Relaxed structures from a DFT study of cyclo[CH(O)CHCH2CHCHCH] adsorbed on Rh(211)

They can include metastable forms and reference structures, such as a clean host or a free molecule. Learned potentials proposed many of the starting structures, and made any amorphous part.

A slab (C6H7ORh72), relaxed in rev-vdW-DF2 with the first 36 atoms held:
86
Lattice="10.4379 0 0 -2.0876 10.227 0 0 0 25" pbc="T T F"
Rh 9.394 0.852 6
Rh 7.307 2.557 6
Rh 5.219 4.261 6
Rh 3.131 5.966 6
Rh 1.044 7.67 6
Rh -1.044 9.375 6
Rh 3.479 0 6.778
Rh 1.392 1.704 6.778
Rh -0.696 3.409 6.778
Rh 7.654 5.114 6.778
Rh 5.567 6.818 6.778
Rh 3.479 8.523 6.778
Rh 5.915 0.852 7.556
Rh 3.827 2.557 7.556
Rh 1.74 4.261 7.556
Rh -0.348 5.966 7.556
Rh 8.002 7.67 7.556
Rh 5.915 9.375 7.556
Rh 0 0 8.334
Rh 8.35 1.704 8.334
Rh 6.263 3.409 8.334
Rh 4.175 5.114 8.334
Rh 2.088 6.818 8.334
Rh 0 8.523 8.334
Rh 2.436 0.852 9.112
Rh 0.348 2.557 9.112
Rh 8.698 4.261 9.112
Rh 6.611 5.966 9.112
Rh 4.523 7.67 9.112
Rh 2.436 9.375 9.112
Rh 6.959 0 9.89
Rh 4.871 1.704 9.89
Rh 2.783 3.409 9.89
Rh 0.696 5.114 9.89
Rh -1.392 6.818 9.89
Rh 6.959 8.523 9.89
Rh 9.383 0.843 10.647
Rh 3.125 5.955 10.645
Rh 7.297 2.55 10.661
Rh 5.215 4.252 10.656
Rh 1.023 7.665 10.682
Rh -1.051 9.356 10.668
Rh 1.38 1.671 11.406
Rh 9.727 3.385 11.398
Rh 7.637 5.091 11.399
Rh 5.55 6.797 11.398
Rh 3.457 8.503 11.406
Rh 1.374 10.208 11.418
Rh 5.896 0.858 12.196
Rh 3.839 2.549 12.176
Rh 1.755 4.246 12.175
Rh -0.348 5.953 12.175
Rh 8 7.669 12.182
Rh 5.901 9.38 12.178
Rh 10.416 0.017 13.009
Rh 8.338 1.699 13.031
Rh 6.257 3.396 13.046
Rh 4.187 5.107 13.026
Rh 2.104 6.798 13.01
Rh 0.017 8.551 13.066
Rh 2.422 0.891 13.748
Rh 0.318 2.557 13.685
Rh 8.693 4.264 13.703
Rh 6.627 5.957 13.708
Rh 4.531 7.639 13.686
Rh 2.456 9.334 13.757
Rh 2.736 3.425 14.412
Rh 0.677 5.059 14.407
Rh 6.914 8.481 14.412
Rh 4.872 10.17 14.421
Rh 4.848 1.651 14.528
Rh 9.011 6.718 14.479
O -0.392 8.451 15.086
C 1.963 8.842 15.741
C 2.31 0.424 15.813
H 2.142 7.76 15.857
C 0.489 9.157 15.972
H 1.292 0.718 16.108
C 3.359 1.341 16.254
C 4.69 0.916 16.539
H 3.928 9.417 16.477
H 3.035 2.331 16.613
C 2.855 9.657 16.67
H 0.199 8.836 17.001
H 5.308 1.573 17.162
H 2.689 9.356 17.732

A slab (C6H7ORh72), relaxed in rev-vdW-DF2 with the first 36 atoms held:
86
Lattice="10.4379 0 0 -2.0876 10.227 0 0 0 25" pbc="T T F"
Rh 9.394 0.852 6
Rh 7.307 2.557 6
Rh 5.219 4.261 6
Rh 3.131 5.966 6
Rh 1.044 7.67 6
Rh -1.044 9.375 6
Rh 3.479 0 6.778
Rh 1.392 1.704 6.778
Rh -0.696 3.409 6.778
Rh 7.654 5.114 6.778
Rh 5.567 6.818 6.778
Rh 3.479 8.523 6.778
Rh 5.915 0.852 7.556
Rh 3.827 2.557 7.556
Rh 1.74 4.261 7.556
Rh -0.348 5.966 7.556
Rh 8.002 7.67 7.556
Rh 5.915 9.375 7.556
Rh 0 0 8.334
Rh 8.35 1.704 8.334
Rh 6.263 3.409 8.334
Rh 4.175 5.114 8.334
Rh 2.088 6.818 8.334
Rh 0 8.523 8.334
Rh 2.436 0.852 9.112
Rh 0.348 2.557 9.112
Rh 8.698 4.261 9.112
Rh 6.611 5.966 9.112
Rh 4.523 7.67 9.112
Rh 2.436 9.375 9.112
Rh 6.959 0 9.89
Rh 4.871 1.704 9.89
Rh 2.783 3.409 9.89
Rh 0.696 5.114 9.89
Rh -1.392 6.818 9.89
Rh 6.959 8.523 9.89
Rh 9.385 0.843 10.656
Rh 7.299 2.552 10.657
Rh 5.213 4.25 10.657
Rh 3.124 5.949 10.662
Rh 1.035 7.659 10.662
Rh -1.052 9.368 10.653
Rh 1.369 1.695 11.399
Rh 9.716 3.395 11.417
Rh 7.637 5.093 11.433
Rh 5.554 6.786 11.411
Rh 3.467 8.498 11.394
Rh 1.375 10.204 11.393
Rh 5.918 0.851 12.175
Rh 3.822 2.562 12.178
Rh 1.718 4.275 12.199
Rh -0.367 5.962 12.207
Rh 7.993 7.66 12.164
Rh 5.929 9.363 12.188
Rh 8.351 1.699 13.034
Rh 6.265 3.401 13.018
Rh 4.176 5.111 13.039
Rh 2.071 6.809 13.042
Rh -0.007 8.517 13.036
Rh -2.077 10.226 13.031
Rh 2.434 0.831 13.692
Rh 0.357 2.538 13.69
Rh 4.499 7.662 13.688
Rh 2.427 9.362 13.692
Rh 8.699 4.233 13.805
Rh 6.592 5.954 13.791
Rh 4.838 1.651 14.417
Rh 2.785 3.345 14.411
Rh 6.902 8.53 14.417
Rh 4.826 10.187 14.411
Rh 0.719 5.093 14.465
Rh 9.032 6.831 14.477
H 6.299 3.514 15.778
C 8.427 3.961 15.886
C 6.583 5.665 15.907
H 8.704 2.908 16.058
H 5.559 5.94 16.194
C 7.589 6.676 16.238
C 6.981 4.243 16.258
O 0.286 4.737 16.325
C 8.944 6.337 16.531
H 7.229 7.679 16.544
C 9.363 4.882 16.678
H -0.875 7.055 17.082
H 6.851 4.105 17.358
H 9.295 4.598 17.757

A slab (C6H7ORh72), relaxed in rev-vdW-DF2 with the first 36 atoms held:
86
Lattice="10.4379 0 0 -2.0876 10.227 0 0 0 25" pbc="T T F"
Rh 9.394 0.852 6
Rh 7.307 2.557 6
Rh 5.219 4.261 6
Rh 3.131 5.966 6
Rh 1.044 7.67 6
Rh -1.044 9.375 6
Rh 3.479 0 6.778
Rh 1.392 1.704 6.778
Rh -0.696 3.409 6.778
Rh 7.654 5.114 6.778
Rh 5.567 6.818 6.778
Rh 3.479 8.523 6.778
Rh 5.915 0.852 7.556
Rh 3.827 2.557 7.556
Rh 1.74 4.261 7.556
Rh -0.348 5.966 7.556
Rh 8.002 7.67 7.556
Rh 5.915 9.375 7.556
Rh 0 0 8.334
Rh 8.35 1.704 8.334
Rh 6.263 3.409 8.334
Rh 4.175 5.114 8.334
Rh 2.088 6.818 8.334
Rh 0 8.523 8.334
Rh 2.436 0.852 9.112
Rh 0.348 2.557 9.112
Rh 8.698 4.261 9.112
Rh 6.611 5.966 9.112
Rh 4.523 7.67 9.112
Rh 2.436 9.375 9.112
Rh 6.959 0 9.89
Rh 4.871 1.704 9.89
Rh 2.783 3.409 9.89
Rh 0.696 5.114 9.89
Rh -1.392 6.818 9.89
Rh 6.959 8.523 9.89
Rh 9.383 0.845 10.651
Rh 7.297 2.556 10.651
Rh 5.207 4.251 10.654
Rh 3.121 5.96 10.657
Rh 1.036 7.662 10.654
Rh -1.051 9.358 10.654
Rh 1.374 1.679 11.394
Rh 9.724 3.394 11.392
Rh 7.628 5.103 11.395
Rh 5.535 6.805 11.416
Rh 1.392 10.194 11.428
Rh 3.455 8.508 11.452
Rh 5.93 0.828 12.205
Rh 3.834 2.553 12.171
Rh 1.734 4.266 12.175
Rh -0.358 5.973 12.176
Rh 7.976 7.688 12.195
Rh 5.902 9.374 12.184
Rh 10.427 0.006 13.024
Rh 8.353 1.709 13.018
Rh 6.261 3.405 13.037
Rh 4.173 5.118 13.037
Rh 2.08 6.805 13.001
Rh -0.02 8.524 13.02
Rh 2.399 0.86 13.678
Rh 0.336 2.558 13.691
Rh 8.687 4.249 13.693
Rh 6.601 5.944 13.686
Rh 4.512 7.655 13.796
Rh 2.365 9.332 13.903
Rh 4.804 1.726 14.402
Rh 2.739 3.38 14.406
Rh 0.642 5.071 14.417
Rh 9.005 6.769 14.406
Rh 6.933 0.074 14.511
Rh 6.991 8.452 14.458
H 2.446 6.364 15.754
C 4.28 7.525 15.894
H 0.864 8.326 15.95
C 1.946 8.469 15.857
O 6.035 9.305 16.019
C 2.464 9.773 16.094
H 4.901 6.658 16.174
C 2.814 7.293 16.235
H 3.854 0.358 16.341
C 3.873 9.979 16.375
C 4.796 8.787 16.585
H 6.208 0.625 16.992
H 2.699 7.129 17.332
H 4.989 8.573 17.66

A slab (C6H7ORh72), relaxed in rev-vdW-DF2 with the first 36 atoms held:
86
Lattice="10.4379 0 0 -2.0876 10.227 0 0 0 25" pbc="T T F"
Rh 9.394 0.852 6
Rh 7.307 2.557 6
Rh 5.219 4.261 6
Rh 3.131 5.966 6
Rh 1.044 7.67 6
Rh -1.044 9.375 6
Rh 3.479 0 6.778
Rh 1.392 1.704 6.778
Rh -0.696 3.409 6.778
Rh 7.654 5.114 6.778
Rh 5.567 6.818 6.778
Rh 3.479 8.523 6.778
Rh 5.915 0.852 7.556
Rh 3.827 2.557 7.556
Rh 1.74 4.261 7.556
Rh -0.348 5.966 7.556
Rh 8.002 7.67 7.556
Rh 5.915 9.375 7.556
Rh 0 0 8.334
Rh 8.35 1.704 8.334
Rh 6.263 3.409 8.334
Rh 4.175 5.114 8.334
Rh 2.088 6.818 8.334
Rh 0 8.523 8.334
Rh 2.436 0.852 9.112
Rh 0.348 2.557 9.112
Rh 8.698 4.261 9.112
Rh 6.611 5.966 9.112
Rh 4.523 7.67 9.112
Rh 2.436 9.375 9.112
Rh 6.959 0 9.89
Rh 4.871 1.704 9.89
Rh 2.783 3.409 9.89
Rh 0.696 5.114 9.89
Rh -1.392 6.818 9.89
Rh 6.959 8.523 9.89
Rh 5.214 4.25 10.648
Rh 3.127 5.96 10.645
Rh 1.042 7.662 10.641
Rh 9.376 0.837 10.68
Rh 7.304 2.547 10.656
Rh -1.068 9.365 10.678
Rh 1.364 1.68 11.402
Rh 9.709 3.38 11.441
Rh 7.65 5.082 11.432
Rh 5.554 6.791 11.395
Rh 3.461 8.5 11.397
Rh 1.37 10.204 11.389
Rh 5.91 0.85 12.167
Rh 3.829 2.559 12.158
Rh 1.743 4.268 12.157
Rh -0.358 5.941 12.184
Rh 8.005 7.661 12.173
Rh 5.907 9.365 12.167
Rh 6.242 3.401 12.984
Rh 4.182 5.121 13.021
Rh 2.083 6.813 13.024
Rh -0.002 8.508 13.018
Rh 0.031 0.039 13.106
Rh 8.353 1.697 13.132
Rh 2.464 0.84 13.679
Rh 0.42 2.595 13.748
Rh 6.608 5.989 13.703
Rh 4.521 7.65 13.694
Rh 2.405 9.341 13.685
Rh 8.679 4.241 13.918
Rh 4.808 1.643 14.398
Rh 2.829 3.399 14.4
Rh 0.723 5.127 14.421
Rh 9.026 6.81 14.414
Rh 6.888 8.459 14.449
Rh 4.75 10.124 14.438
O 7.975 10.094 15.176
C 8.224 1.538 15.272
C 7.883 2.953 15.544
H 6.812 3.172 15.642
H 7.366 0.946 15.825
C 9.555 1.034 15.831
C 0.162 2.145 15.773
C 8.816 3.893 16.055
H 1.116 1.759 16.172
H 0.505 4.191 16.446
C -0.28 3.392 16.524
H 8.41 4.763 16.581
H 9.402 0.727 16.893
H -0.34 3.193 17.62

A slab (C6H7ORh72), relaxed in rev-vdW-DF2 with the first 36 atoms held:
86
Lattice="10.4379 0 0 -2.0876 10.227 0 0 0 25" pbc="T T F"
Rh 9.394 0.852 6
Rh 7.307 2.557 6
Rh 5.219 4.261 6
Rh 3.131 5.966 6
Rh 1.044 7.67 6
Rh -1.044 9.375 6
Rh 3.479 0 6.778
Rh 1.392 1.704 6.778
Rh -0.696 3.409 6.778
Rh 7.654 5.114 6.778
Rh 5.567 6.818 6.778
Rh 3.479 8.523 6.778
Rh 5.915 0.852 7.556
Rh 3.827 2.557 7.556
Rh 1.74 4.261 7.556
Rh -0.348 5.966 7.556
Rh 8.002 7.67 7.556
Rh 5.915 9.375 7.556
Rh 0 0 8.334
Rh 8.35 1.704 8.334
Rh 6.263 3.409 8.334
Rh 4.175 5.114 8.334
Rh 2.088 6.818 8.334
Rh 0 8.523 8.334
Rh 2.436 0.852 9.112
Rh 0.348 2.557 9.112
Rh 8.698 4.261 9.112
Rh 6.611 5.966 9.112
Rh 4.523 7.67 9.112
Rh 2.436 9.375 9.112
Rh 6.959 0 9.89
Rh 4.871 1.704 9.89
Rh 2.783 3.409 9.89
Rh 0.696 5.114 9.89
Rh -1.392 6.818 9.89
Rh 6.959 8.523 9.89
Rh 9.382 0.844 10.658
Rh 7.296 2.545 10.655
Rh 5.215 4.253 10.653
Rh 3.123 5.954 10.654
Rh 1.035 7.658 10.658
Rh -1.051 9.367 10.656
Rh 1.372 1.691 11.394
Rh 9.711 3.395 11.425
Rh 7.642 5.08 11.437
Rh 5.556 6.793 11.409
Rh 3.47 8.492 11.403
Rh 1.379 10.208 11.391
Rh 5.92 0.843 12.178
Rh 3.829 2.56 12.173
Rh 1.731 4.271 12.18
Rh -0.375 5.96 12.207
Rh 7.989 7.663 12.185
Rh 5.934 9.361 12.203
Rh 0.013 0.001 13.031
Rh 8.352 1.69 13.023
Rh 6.247 3.399 13.012
Rh 4.168 5.116 13.025
Rh 2.076 6.821 13.035
Rh 0.005 8.539 13.022
Rh 2.435 0.85 13.693
Rh 0.354 2.544 13.692
Rh 4.509 7.668 13.694
Rh 2.423 9.37 13.696
Rh 8.678 4.258 13.794
Rh 6.587 5.947 13.784
Rh 4.838 1.666 14.417
Rh 2.765 3.366 14.414
Rh 0.709 5.068 14.422
Rh -1.375 6.821 14.431
Rh 4.817 10.206 14.416
Rh 6.924 8.504 14.469
O 8.329 3.993 15.728
H 5.7 4.614 15.85
C 6.376 5.485 15.832
H 4.783 6.919 16.203
C 7.746 5.091 16.395
C 8.679 6.3 16.418
C 8.132 7.628 16.495
C 6.711 7.884 16.476
C 5.798 6.678 16.576
H -1.641 8.441 16.796
H -0.795 6.128 16.915
H 6.388 8.785 17.015
H 7.596 4.747 17.45
H 5.667 6.416 17.653
